Relaxed structures from a DFT study of the reaction SiH3CH3(g) → SiH3* + CH3* (dissociative adsorption) at two neighbouring atoms of a step's edge (bare Si and bare Si) on otherwise H-covered Si(001)-2×1 with unrebonded SB steps

They can include metastable forms and reference structures, such as a clean host or a free molecule. Learned potentials proposed many of the starting structures, and made any amorphous part.

A slab (CH104Si205), relaxed in r2SCAN+rVV10 with the first 128 atoms held:
310
Lattice="15.3748 0 0 0 30.7495 0 0 0 25" pbc="T T F"
H 1.922 0.789 6
H 5.766 0.789 6
H 9.609 0.789 6
H 13.453 0.789 6
H 1.922 3.055 6
H 5.766 3.055 6
H 9.609 3.055 6
H 13.453 3.055 6
H 1.922 4.633 6
H 5.766 4.633 6
H 9.609 4.633 6
H 13.453 4.633 6
H 1.922 6.899 6
H 5.766 6.899 6
H 9.609 6.899 6
H 13.453 6.899 6
H 1.922 8.476 6
H 5.766 8.476 6
H 9.609 8.476 6
H 13.453 8.476 6
H 1.922 10.742 6
H 5.766 10.742 6
H 9.609 10.742 6
H 13.453 10.742 6
H 1.922 12.32 6
H 5.766 12.32 6
H 9.609 12.32 6
H 13.453 12.32 6
H 1.922 14.586 6
H 5.766 14.586 6
H 9.609 14.586 6
H 13.453 14.586 6
H 1.922 16.164 6
H 5.766 16.164 6
H 9.609 16.164 6
H 13.453 16.164 6
H 1.922 18.43 6
H 5.766 18.43 6
H 9.609 18.43 6
H 13.453 18.43 6
H 1.922 20.007 6
H 5.766 20.007 6
H 9.609 20.007 6
H 13.453 20.007 6
H 1.922 22.273 6
H 5.766 22.273 6
H 9.609 22.273 6
H 13.453 22.273 6
H 1.922 23.851 6
H 5.766 23.851 6
H 9.609 23.851 6
H 13.453 23.851 6
H 1.922 26.117 6
H 5.766 26.117 6
H 9.609 26.117 6
H 13.453 26.117 6
H 1.922 27.695 6
H 5.766 27.695 6
H 9.609 27.695 6
H 13.453 27.695 6
H 1.922 29.961 6
H 5.766 29.961 6
H 9.609 29.961 6
H 13.453 29.961 6
Si 1.922 1.922 6.968
Si 5.766 1.922 6.968
Si 9.609 1.922 6.968
Si 13.453 1.922 6.968
Si 1.922 5.766 6.968
Si 5.766 5.766 6.968
Si 9.609 5.766 6.968
Si 13.453 5.766 6.968
Si 1.922 9.609 6.968
Si 5.766 9.609 6.968
Si 9.609 9.609 6.968
Si 13.453 9.609 6.968
Si 1.922 13.453 6.968
Si 5.766 13.453 6.968
Si 9.609 13.453 6.968
Si 13.453 13.453 6.968
Si 1.922 17.297 6.968
Si 5.766 17.297 6.968
Si 9.609 17.297 6.968
Si 13.453 17.297 6.968
Si 1.922 21.14 6.968
Si 5.766 21.14 6.968
Si 9.609 21.14 6.968
Si 13.453 21.14 6.968
Si 1.922 24.984 6.968
Si 5.766 24.984 6.968
Si 9.609 24.984 6.968
Si 13.453 24.984 6.968
Si 1.922 28.828 6.968
Si 5.766 28.828 6.968
Si 9.609 28.828 6.968
Si 13.453 28.828 6.968
Si 0 1.922 8.327
Si 3.844 1.922 8.327
Si 7.687 1.922 8.327
Si 11.531 1.922 8.327
Si 0 5.766 8.327
Si 3.844 5.766 8.327
Si 7.687 5.766 8.327
Si 11.531 5.766 8.327
Si 0 9.609 8.327
Si 3.844 9.609 8.327
Si 7.687 9.609 8.327
Si 11.531 9.609 8.327
Si 0 13.453 8.327
Si 3.844 13.453 8.327
Si 7.687 13.453 8.327
Si 11.531 13.453 8.327
Si 0 17.297 8.327
Si 3.844 17.297 8.327
Si 7.687 17.297 8.327
Si 11.531 17.297 8.327
Si 0 21.14 8.327
Si 3.844 21.14 8.327
Si 7.687 21.14 8.327
Si 11.531 21.14 8.327
Si 0 24.984 8.327
Si 3.844 24.984 8.327
Si 7.687 24.984 8.327
Si 11.531 24.984 8.327
Si 0 28.828 8.327
Si 3.844 28.828 8.327
Si 7.687 28.828 8.327
Si 11.531 28.828 8.327
Si 0 0.001 9.624
Si 3.844 0.002 9.624
Si 7.687 0.002 9.624
Si 11.531 0.001 9.624
Si 0.009 7.685 9.621
Si 3.85 7.686 9.625
Si 7.689 7.687 9.625
Si 11.529 7.686 9.625
Si 0.004 3.843 9.744
Si 3.845 3.844 9.745
Si 7.687 3.843 9.744
Si 11.531 3.843 9.744
Si 3.875 11.516 9.72
Si 7.666 11.51 9.718
Si 11.537 11.517 9.713
Si 15.369 11.514 9.713
Si 3.874 15.369 9.691
Si 7.65 15.375 9.684
Si 11.542 15.369 9.686
Si 15.358 15.367 9.691
Si 3.878 19.219 9.681
Si 7.648 19.22 9.679
Si 11.562 19.218 9.682
Si 15.342 19.219 9.681
Si 3.863 23.065 9.686
Si 7.666 23.065 9.686
Si 11.55 23.065 9.687
Si 15.354 23.065 9.687
Si 3.861 26.923 9.714
Si 7.67 26.923 9.714
Si 11.548 26.923 9.715
Si 15.358 26.923 9.715
Si 1.922 0.02 10.932
Si 5.766 0.007 10.933
Si 9.609 0.021 10.932
Si 13.453 0.004 10.932
Si 1.928 7.667 10.933
Si 5.77 7.687 10.938
Si 9.609 7.677 10.937
Si 13.459 7.667 10.921
Si 9.603 19.226 10.948
Si 1.927 15.325 10.995
Si 9.597 15.338 10.982
Si 1.923 19.217 10.953
Si 1.921 23.108 10.994
Si 9.607 23.111 10.995
Si 9.608 3.843 11.15
Si 13.456 3.836 11.146
Si 1.931 11.445 11.053
Si 9.606 11.465 11.059
Si 13.452 11.495 11.12
Si 5.767 15.357 11.124
Si 13.441 15.385 11.103
Si 5.763 19.215 11.125
Si 13.454 19.218 11.121
Si 13.452 23.049 11.1
Si 5.764 23.051 11.1
Si 5.765 26.919 11.14
Si 13.453 26.917 11.14
Si 1.922 26.993 11.052
Si 9.609 26.994 11.052
Si 1.924 3.843 11.153
Si 5.766 3.845 11.152
Si 5.772 11.545 11.163
Si 1.947 13.382 12.339
Si 9.431 13.405 12.341
Si 1.925 17.285 12.268
Si 9.586 17.295 12.256
Si 1.921 21.149 12.267
Si 9.605 21.153 12.267
Si 1.921 25.053 12.334
Si 9.608 25.056 12.335
Si 1.923 1.83 12.416
Si 5.766 1.826 12.411
Si 9.609 1.832 12.416
Si 13.454 1.822 12.411
Si 1.929 5.856 12.416
Si 5.77 5.863 12.411
Si 9.603 5.855 12.409
Si 13.462 5.852 12.404
Si 1.932 9.489 12.399
Si 5.775 9.514 12.408
Si 9.602 9.504 12.409
Si 13.467 9.488 12.392
Si 1.922 28.949 12.399
Si 5.766 28.934 12.407
Si 9.609 28.95 12.399
Si 13.453 28.933 12.408
Si 13.487 13.441 12.491
Si 5.77 17.289 12.514
Si 13.457 17.296 12.522
Si 5.765 21.14 12.519
Si 13.451 21.14 12.523
Si 5.764 24.955 12.495
Si 13.452 24.954 12.496
Si 5.873 13.478 12.567
Si 0 1.209 13.629
Si 3.845 1.21 13.628
Si 7.687 1.211 13.628
Si 11.531 1.21 13.628
Si 0.004 6.472 13.627
Si 3.85 6.479 13.629
Si 7.688 6.48 13.631
Si 11.535 6.455 13.611
Si 0.009 8.883 13.618
Si 3.854 8.891 13.625
Si 7.687 8.895 13.637
Si 11.542 8.86 13.588
Si 11.389 13.683 13.559
Si 0.001 29.547 13.624
Si 3.843 29.548 13.623
Si 7.688 29.549 13.624
Si 11.53 29.548 13.624
Si 11.411 17.33 13.73
Si 0.097 13.476 13.785
Si 3.817 13.475 13.758
Si 0.114 17.296 13.762
Si 3.739 17.295 13.758
Si 7.79 17.273 13.768
Si 0.11 21.137 13.761
Si 3.733 21.137 13.76
Si 7.795 21.134 13.762
Si 11.417 21.143 13.759
Si 0.07 24.955 13.768
Si 3.772 24.956 13.768
Si 7.757 24.956 13.769
Si 11.459 24.958 13.769
Si 7.776 13.188 13.991
H 11.07 12.248 14.484
H 3.756 12.269 14.645
H 0.086 26.171 14.641
H 3.755 26.172 14.641
H 7.772 26.173 14.641
H 11.445 26.176 14.639
H 0.101 12.256 14.654
Si 8.34 15.3 14.935
H 3.847 1.738 15.025
H 7.685 1.739 15.025
H 11.535 1.739 15.024
H 15.371 1.738 15.025
H 3.849 5.949 15.025
H 7.69 5.939 15.024
H 15.372 5.947 15.025
H 11.54 5.95 15.017
H 3.836 9.417 15.021
H 7.694 9.411 15.036
H 11.589 9.352 14.998
H 15.373 9.418 15.014
Si 0.732 15.392 15.001
Si 3.145 15.377 14.987
Si 10.75 15.446 14.971
Si 0.72 19.218 14.979
Si 3.127 19.215 14.976
Si 8.392 19.205 14.973
Si 10.798 19.228 14.978
Si 0.716 23.047 14.995
Si 3.127 23.047 14.995
Si 8.4 23.047 14.994
Si 10.811 23.052 14.995
H 0.009 29.018 15.019
H 3.835 29.019 15.019
H 7.696 29.019 15.019
H 11.522 29.019 15.019
Si 10.861 11.988 16.038
H 10.053 10.754 16.056
H 13.156 11.081 16.126
H 11.403 15.373 16.312
H 0.19 15.404 16.393
H 3.667 15.409 16.385
H 7.908 15.436 16.362
H 0.181 19.216 16.372
H 3.662 19.218 16.371
H 7.867 19.221 16.371
H 11.348 19.21 16.366
H 0.18 23.029 16.388
H 3.662 23.029 16.388
H 7.866 23.032 16.388
H 11.348 23.031 16.388
H 13.117 12.783 16.62
H 10.116 13.133 16.591
C 12.591 11.828 16.686
H 12.568 11.525 17.735

A slab (CH104Si205), relaxed in r2SCAN+rVV10 with the first 128 atoms held:
310
Lattice="15.3748 0 0 0 30.7495 0 0 0 25" pbc="T T F"
H 1.922 0.789 6
H 5.766 0.789 6
H 9.609 0.789 6
H 13.453 0.789 6
H 1.922 3.055 6
H 5.766 3.055 6
H 9.609 3.055 6
H 13.453 3.055 6
H 1.922 4.633 6
H 5.766 4.633 6
H 9.609 4.633 6
H 13.453 4.633 6
H 1.922 6.899 6
H 5.766 6.899 6
H 9.609 6.899 6
H 13.453 6.899 6
H 1.922 8.476 6
H 5.766 8.476 6
H 9.609 8.476 6
H 13.453 8.476 6
H 1.922 10.742 6
H 5.766 10.742 6
H 9.609 10.742 6
H 13.453 10.742 6
H 1.922 12.32 6
H 5.766 12.32 6
H 9.609 12.32 6
H 13.453 12.32 6
H 1.922 14.586 6
H 5.766 14.586 6
H 9.609 14.586 6
H 13.453 14.586 6
H 1.922 16.164 6
H 5.766 16.164 6
H 9.609 16.164 6
H 13.453 16.164 6
H 1.922 18.43 6
H 5.766 18.43 6
H 9.609 18.43 6
H 13.453 18.43 6
H 1.922 20.007 6
H 5.766 20.007 6
H 9.609 20.007 6
H 13.453 20.007 6
H 1.922 22.273 6
H 5.766 22.273 6
H 9.609 22.273 6
H 13.453 22.273 6
H 1.922 23.851 6
H 5.766 23.851 6
H 9.609 23.851 6
H 13.453 23.851 6
H 1.922 26.117 6
H 5.766 26.117 6
H 9.609 26.117 6
H 13.453 26.117 6
H 1.922 27.695 6
H 5.766 27.695 6
H 9.609 27.695 6
H 13.453 27.695 6
H 1.922 29.961 6
H 5.766 29.961 6
H 9.609 29.961 6
H 13.453 29.961 6
Si 1.922 1.922 6.968
Si 5.766 1.922 6.968
Si 9.609 1.922 6.968
Si 13.453 1.922 6.968
Si 1.922 5.766 6.968
Si 5.766 5.766 6.968
Si 9.609 5.766 6.968
Si 13.453 5.766 6.968
Si 1.922 9.609 6.968
Si 5.766 9.609 6.968
Si 9.609 9.609 6.968
Si 13.453 9.609 6.968
Si 1.922 13.453 6.968
Si 5.766 13.453 6.968
Si 9.609 13.453 6.968
Si 13.453 13.453 6.968
Si 1.922 17.297 6.968
Si 5.766 17.297 6.968
Si 9.609 17.297 6.968
Si 13.453 17.297 6.968
Si 1.922 21.14 6.968
Si 5.766 21.14 6.968
Si 9.609 21.14 6.968
Si 13.453 21.14 6.968
Si 1.922 24.984 6.968
Si 5.766 24.984 6.968
Si 9.609 24.984 6.968
Si 13.453 24.984 6.968
Si 1.922 28.828 6.968
Si 5.766 28.828 6.968
Si 9.609 28.828 6.968
Si 13.453 28.828 6.968
Si 0 1.922 8.327
Si 3.844 1.922 8.327
Si 7.687 1.922 8.327
Si 11.531 1.922 8.327
Si 0 5.766 8.327
Si 3.844 5.766 8.327
Si 7.687 5.766 8.327
Si 11.531 5.766 8.327
Si 0 9.609 8.327
Si 3.844 9.609 8.327
Si 7.687 9.609 8.327
Si 11.531 9.609 8.327
Si 0 13.453 8.327
Si 3.844 13.453 8.327
Si 7.687 13.453 8.327
Si 11.531 13.453 8.327
Si 0 17.297 8.327
Si 3.844 17.297 8.327
Si 7.687 17.297 8.327
Si 11.531 17.297 8.327
Si 0 21.14 8.327
Si 3.844 21.14 8.327
Si 7.687 21.14 8.327
Si 11.531 21.14 8.327
Si 0 24.984 8.327
Si 3.844 24.984 8.327
Si 7.687 24.984 8.327
Si 11.531 24.984 8.327
Si 0 28.828 8.327
Si 3.844 28.828 8.327
Si 7.687 28.828 8.327
Si 11.531 28.828 8.327
Si 0 0.002 9.624
Si 3.843 0.001 9.624
Si 7.687 0.001 9.624
Si 11.531 0.002 9.624
Si 3.833 7.684 9.619
Si 7.689 7.686 9.624
Si 11.53 7.687 9.624
Si 15.369 7.686 9.624
Si -0.001 3.843 9.744
Si 3.839 3.842 9.742
Si 7.687 3.843 9.743
Si 11.532 3.842 9.742
Si 3.852 11.514 9.715
Si 7.682 11.518 9.716
Si 11.55 11.511 9.721
Si 15.344 11.516 9.721
Si 3.861 15.366 9.692
Si 7.677 15.368 9.689
Si 11.562 15.372 9.69
Si 15.344 15.37 9.691
Si 3.876 19.219 9.68
Si 7.656 19.219 9.681
Si 11.573 19.221 9.676
Si 15.342 19.219 9.68
Si 3.864 23.065 9.686
Si 7.669 23.066 9.686
Si 11.553 23.066 9.686
Si 15.356 23.066 9.686
Si 3.861 26.923 9.714
Si 7.671 26.924 9.714
Si 11.549 26.924 9.714
Si 15.358 26.924 9.714
Si 1.921 0.02 10.932
Si 5.765 0.003 10.932
Si 9.609 0.02 10.932
Si 13.453 0.007 10.932
Si 1.916 7.666 10.933
Si 5.757 7.665 10.916
Si 9.61 7.673 10.936
Si 13.449 7.686 10.936
Si 9.617 19.23 10.942
Si 1.916 15.326 10.995
Si 9.614 15.326 10.999
Si 1.922 19.218 10.953
Si 1.922 23.109 10.994
Si 9.611 23.113 10.993
Si 5.761 3.833 11.143
Si 9.611 3.839 11.147
Si 1.913 11.445 11.054
Si 5.768 11.497 11.126
Si 9.611 11.461 11.068
Si 5.778 15.384 11.106
Si 13.451 15.359 11.122
Si 5.764 19.22 11.119
Si 13.458 19.22 11.122
Si 5.766 23.051 11.099
Si 13.455 23.053 11.099
Si 5.766 26.918 11.14
Si 13.454 26.92 11.139
Si 1.922 26.993 11.052
Si 9.61 26.996 11.051
Si 1.919 3.842 11.153
Si 13.452 3.844 11.151
Si 13.445 11.546 11.164
Si 9.634 17.3 12.248
Si 1.899 13.383 12.339
Si 1.92 17.286 12.267
Si 1.923 21.15 12.267
Si 9.614 21.155 12.265
Si 1.923 25.054 12.334
Si 9.611 25.058 12.333
Si 1.921 1.83 12.416
Si 5.764 1.821 12.41
Si 9.609 1.831 12.415
Si 13.453 1.826 12.411
Si 5.753 5.847 12.398
Si 9.617 5.849 12.405
Si 1.915 5.855 12.415
Si 13.45 5.862 12.409
Si 1.913 9.488 12.4
Si 5.749 9.483 12.387
Si 9.614 9.495 12.411
Si 13.445 9.513 12.406
Si 9.775 13.387 12.376
Si 1.921 28.949 12.399
Si 5.765 28.933 12.408
Si 9.609 28.95 12.399
Si 13.453 28.935 12.407
Si 5.735 13.444 12.503
Si 5.761 17.299 12.52
Si 13.453 17.294 12.508
Si 5.767 21.142 12.522
Si 13.455 21.144 12.518
Si 5.766 24.956 12.495
Si 13.455 24.957 12.495
Si 13.35 13.483 12.566
Si 3.843 1.209 13.628
Si 7.687 1.21 13.627
Si 11.532 1.211 13.628
Si 15.373 1.21 13.628
Si 7.681 6.443 13.602
Si 3.84 6.47 13.624
Si 11.53 6.475 13.629
Si 15.369 6.479 13.628
Si 7.67 8.843 13.579
Si 3.835 8.881 13.618
Si 11.534 8.888 13.633
Si 15.365 8.89 13.624
Si 7.821 13.697 13.598
Si 0 29.548 13.624
Si 3.842 29.547 13.624
Si 7.688 29.548 13.623
Si 11.53 29.548 13.623
Si 7.811 17.352 13.718
Si 0.029 13.478 13.758
Si 3.746 13.479 13.787
Si 0.106 17.298 13.757
Si 3.73 17.298 13.763
Si 11.432 17.291 13.756
Si 0.111 21.14 13.76
Si 3.734 21.14 13.761
Si 11.425 21.143 13.76
Si 7.802 21.154 13.757
Si 0.072 24.958 13.768
Si 3.774 24.957 13.768
Si 7.76 24.965 13.767
Si 11.462 24.962 13.767
Si 11.457 13.203 14.002
H 0.086 12.272 14.646
H 0.09 26.175 14.64
H 3.757 26.174 14.64
H 7.774 26.186 14.634
H 11.446 26.181 14.637
H 3.738 12.259 14.655
H 8.043 12.381 14.727
Si 10.886 15.324 14.924
H 3.848 1.737 15.025
H 7.683 1.739 15.024
H 11.533 1.739 15.025
H 15.371 1.738 15.025
H 3.849 5.943 15.022
H 7.675 5.94 15.008
H 11.528 5.935 15.021
H 15.369 5.948 15.024
H 7.607 9.312 14.992
H 0.006 9.417 15.02
H 3.848 9.414 15.013
H 11.535 9.403 15.033
Si 0.699 15.381 14.986
Si 3.112 15.395 15.003
Si 8.476 15.481 14.966
Si 0.716 19.217 14.976
Si 3.124 19.22 14.979
Si 8.421 19.241 14.976
Si 10.828 19.215 14.971
Si 0.717 23.049 14.995
Si 3.128 23.05 14.995
Si 8.407 23.061 14.995
Si 10.819 23.054 14.994
H 0.007 29.019 15.019
H 3.834 29.018 15.019
H 7.696 29.02 15.019
H 11.523 29.019 15.019
H 9.443 10.68 15.673
Si 8.479 11.708 16.099
H 7.824 15.45 16.307
H 0.173 15.412 16.383
H 3.651 15.409 16.395
H 11.319 15.47 16.352
H 0.182 19.219 16.37
H 3.662 19.219 16.372
H 7.869 19.215 16.363
H 11.355 19.224 16.368
H 0.182 23.031 16.388
H 3.664 23.031 16.388
H 7.87 23.037 16.387
H 11.353 23.036 16.387
H 7.167 11.154 16.505
H 10.083 13.342 17.035
C 9.147 12.885 17.355
H 8.438 13.664 17.63
H 9.353 12.286 18.249

A slab (CH104Si205, net moment 2 μB), relaxed in r2SCAN+rVV10 with the first 128 atoms held:
310
Lattice="15.3748 0 0 0 30.7495 0 0 0 25" pbc="T T F"
H 1.922 0.789 6
H 5.766 0.789 6
H 9.609 0.789 6
H 13.453 0.789 6
H 1.922 3.055 6
H 5.766 3.055 6
H 9.609 3.055 6
H 13.453 3.055 6
H 1.922 4.633 6
H 5.766 4.633 6
H 9.609 4.633 6
H 13.453 4.633 6
H 1.922 6.899 6
H 5.766 6.899 6
H 9.609 6.899 6
H 13.453 6.899 6
H 1.922 8.476 6
H 5.766 8.476 6
H 9.609 8.476 6
H 13.453 8.476 6
H 1.922 10.742 6
H 5.766 10.742 6
H 9.609 10.742 6
H 13.453 10.742 6
H 1.922 12.32 6
H 5.766 12.32 6
H 9.609 12.32 6
H 13.453 12.32 6
H 1.922 14.586 6
H 5.766 14.586 6
H 9.609 14.586 6
H 13.453 14.586 6
H 1.922 16.164 6
H 5.766 16.164 6
H 9.609 16.164 6
H 13.453 16.164 6
H 1.922 18.43 6
H 5.766 18.43 6
H 9.609 18.43 6
H 13.453 18.43 6
H 1.922 20.007 6
H 5.766 20.007 6
H 9.609 20.007 6
H 13.453 20.007 6
H 1.922 22.273 6
H 5.766 22.273 6
H 9.609 22.273 6
H 13.453 22.273 6
H 1.922 23.851 6
H 5.766 23.851 6
H 9.609 23.851 6
H 13.453 23.851 6
H 1.922 26.117 6
H 5.766 26.117 6
H 9.609 26.117 6
H 13.453 26.117 6
H 1.922 27.695 6
H 5.766 27.695 6
H 9.609 27.695 6
H 13.453 27.695 6
H 1.922 29.961 6
H 5.766 29.961 6
H 9.609 29.961 6
H 13.453 29.961 6
Si 1.922 1.922 6.968
Si 5.766 1.922 6.968
Si 9.609 1.922 6.968
Si 13.453 1.922 6.968
Si 1.922 5.766 6.968
Si 5.766 5.766 6.968
Si 9.609 5.766 6.968
Si 13.453 5.766 6.968
Si 1.922 9.609 6.968
Si 5.766 9.609 6.968
Si 9.609 9.609 6.968
Si 13.453 9.609 6.968
Si 1.922 13.453 6.968
Si 5.766 13.453 6.968
Si 9.609 13.453 6.968
Si 13.453 13.453 6.968
Si 1.922 17.297 6.968
Si 5.766 17.297 6.968
Si 9.609 17.297 6.968
Si 13.453 17.297 6.968
Si 1.922 21.14 6.968
Si 5.766 21.14 6.968
Si 9.609 21.14 6.968
Si 13.453 21.14 6.968
Si 1.922 24.984 6.968
Si 5.766 24.984 6.968
Si 9.609 24.984 6.968
Si 13.453 24.984 6.968
Si 1.922 28.828 6.968
Si 5.766 28.828 6.968
Si 9.609 28.828 6.968
Si 13.453 28.828 6.968
Si 0 1.922 8.327
Si 3.844 1.922 8.327
Si 7.687 1.922 8.327
Si 11.531 1.922 8.327
Si 0 5.766 8.327
Si 3.844 5.766 8.327
Si 7.687 5.766 8.327
Si 11.531 5.766 8.327
Si 0 9.609 8.327
Si 3.844 9.609 8.327
Si 7.687 9.609 8.327
Si 11.531 9.609 8.327
Si 0 13.453 8.327
Si 3.844 13.453 8.327
Si 7.687 13.453 8.327
Si 11.531 13.453 8.327
Si 0 17.297 8.327
Si 3.844 17.297 8.327
Si 7.687 17.297 8.327
Si 11.531 17.297 8.327
Si 0 21.14 8.327
Si 3.844 21.14 8.327
Si 7.687 21.14 8.327
Si 11.531 21.14 8.327
Si 0 24.984 8.327
Si 3.844 24.984 8.327
Si 7.687 24.984 8.327
Si 11.531 24.984 8.327
Si 0 28.828 8.327
Si 3.844 28.828 8.327
Si 7.687 28.828 8.327
Si 11.531 28.828 8.327
Si 0 0.002 9.624
Si 3.844 0.002 9.624
Si 7.688 0.002 9.624
Si 11.531 0.002 9.624
Si 0.001 7.686 9.624
Si 3.846 7.686 9.626
Si 7.687 7.686 9.625
Si 11.533 7.685 9.624
Si 0.001 3.844 9.746
Si 3.843 3.844 9.745
Si 7.689 3.844 9.746
Si 11.531 3.843 9.745
Si 3.861 11.513 9.716
Si 7.67 11.514 9.715
Si 11.548 11.514 9.713
Si 15.358 11.514 9.715
Si 3.861 15.373 9.684
Si 7.662 15.37 9.687
Si 11.554 15.371 9.685
Si 15.354 15.373 9.683
Si 3.878 19.218 9.683
Si 7.654 19.217 9.684
Si 11.564 19.217 9.684
Si 15.34 19.218 9.683
Si 3.864 23.065 9.686
Si 7.667 23.065 9.686
Si 11.551 23.065 9.686
Si 15.355 23.065 9.686
Si 3.861 26.923 9.714
Si 7.67 26.923 9.714
Si 11.548 26.923 9.714
Si 15.358 26.923 9.714
Si 1.922 0.021 10.932
Si 5.766 0.006 10.932
Si 9.609 0.02 10.932
Si 13.453 0.006 10.932
Si 1.923 7.667 10.932
Si 5.767 7.683 10.938
Si 9.611 7.663 10.93
Si 13.454 7.68 10.933
Si 9.61 11.439 11.049
Si 1.919 15.332 10.989
Si 9.61 15.326 10.986
Si 1.922 19.219 10.954
Si 9.609 19.211 10.958
Si 1.922 23.109 10.995
Si 9.609 23.107 10.993
Si 1.922 11.445 11.053
Si 5.766 11.512 11.144
Si 13.452 11.515 11.14
Si 5.76 15.381 11.103
Si 13.454 15.384 11.099
Si 5.766 19.214 11.128
Si 13.452 19.216 11.126
Si 5.765 23.05 11.1
Si 13.453 23.051 11.099
Si 5.765 26.918 11.14
Si 13.453 26.919 11.14
Si 1.922 26.994 11.052
Si 9.609 26.993 11.052
Si 1.922 3.844 11.153
Si 5.766 3.844 11.151
Si 9.61 3.842 11.153
Si 13.453 3.844 11.152
Si 1.918 13.391 12.328
Si 9.615 13.373 12.334
Si 1.921 17.287 12.268
Si 9.609 17.275 12.274
Si 9.609 21.148 12.267
Si 1.922 21.15 12.268
Si 1.922 25.054 12.334
Si 9.609 25.053 12.333
Si 1.922 1.831 12.416
Si 5.766 1.825 12.411
Si 9.61 1.83 12.416
Si 13.453 1.825 12.411
Si 1.923 5.856 12.415
Si 5.766 5.861 12.412
Si 9.612 5.855 12.416
Si 13.453 5.862 12.413
Si 1.923 9.488 12.399
Si 5.768 9.502 12.42
Si 9.613 9.485 12.393
Si 13.454 9.502 12.407
Si 1.922 28.949 12.399
Si 5.766 28.934 12.407
Si 9.609 28.948 12.399
Si 13.453 28.934 12.407
Si 5.752 13.469 12.505
Si 13.454 13.473 12.5
Si 5.766 17.288 12.528
Si 13.451 17.29 12.524
Si 5.765 21.141 12.522
Si 13.453 21.142 12.521
Si 5.765 24.955 12.495
Si 13.453 24.955 12.495
Si -0.001 1.21 13.629
Si 3.845 1.21 13.628
Si 7.687 1.21 13.628
Si 11.532 1.209 13.629
Si 0 6.478 13.628
Si 3.845 6.476 13.629
Si 7.69 6.476 13.627
Si 11.533 6.481 13.63
Si 0.002 8.889 13.624
Si 3.841 8.887 13.629
Si 7.697 8.888 13.624
Si 11.531 8.895 13.623
Si 0.001 29.548 13.624
Si 3.843 29.548 13.624
Si 7.688 29.548 13.624
Si 11.531 29.547 13.624
Si 7.761 13.543 13.719
Si 11.458 13.521 13.741
Si 0.071 13.479 13.769
Si 3.757 13.478 13.775
Si 0.109 17.297 13.761
Si 3.73 17.294 13.764
Si 7.799 17.299 13.768
Si 11.42 17.297 13.766
Si 0.111 21.139 13.761
Si 3.733 21.138 13.762
Si 7.798 21.143 13.76
Si 11.42 21.143 13.76
Si 0.071 24.957 13.768
Si 3.773 24.956 13.769
Si 7.758 24.959 13.768
Si 11.46 24.959 13.767
H 0.099 12.261 14.639
H 3.697 12.253 14.631
H 0.087 26.174 14.64
H 3.757 26.173 14.64
H 7.775 26.178 14.636
H 11.443 26.178 14.636
H 3.847 1.738 15.025
H 7.684 1.738 15.025
H 11.534 1.737 15.025
H 15.372 1.738 15.025
H 3.846 5.946 15.025
H 7.688 5.948 15.024
H 15.373 5.949 15.025
H 11.535 5.952 15.026
H 0.009 9.419 15.019
H 3.822 9.412 15.025
H 7.73 9.407 15.022
H 11.52 9.43 15.017
Si 0.711 15.388 14.998
Si 3.121 15.387 15.003
Si 8.41 15.385 15.009
Si 10.814 15.383 15.009
Si 0.717 19.218 14.979
Si 3.124 19.217 14.98
Si 8.407 19.225 14.98
Si 10.813 19.224 14.979
Si 0.716 23.049 14.996
Si 3.127 23.049 14.996
Si 8.404 23.053 14.996
Si 10.815 23.053 14.996
H 0.008 29.018 15.019
H 3.836 29.018 15.019
H 7.695 29.018 15.019
H 11.524 29.018 15.019
H 5.903 11.138 15.523
H 5.84 13.417 16.278
H 0.17 15.407 16.389
H 3.655 15.407 16.397
H 7.862 15.394 16.397
H 11.36 15.406 16.397
H 0.18 19.219 16.372
H 3.66 19.218 16.373
H 7.871 19.227 16.374
H 11.351 19.225 16.372
H 0.18 23.031 16.389
H 3.663 23.031 16.389
H 7.867 23.032 16.389
H 11.352 23.032 16.388
H 8.612 12.043 16.505
Si 6.141 12.02 16.694
C 7.897 11.86 17.31
H 8.078 10.856 17.697
H 5.173 11.649 17.759
H 8.098 12.573 18.111
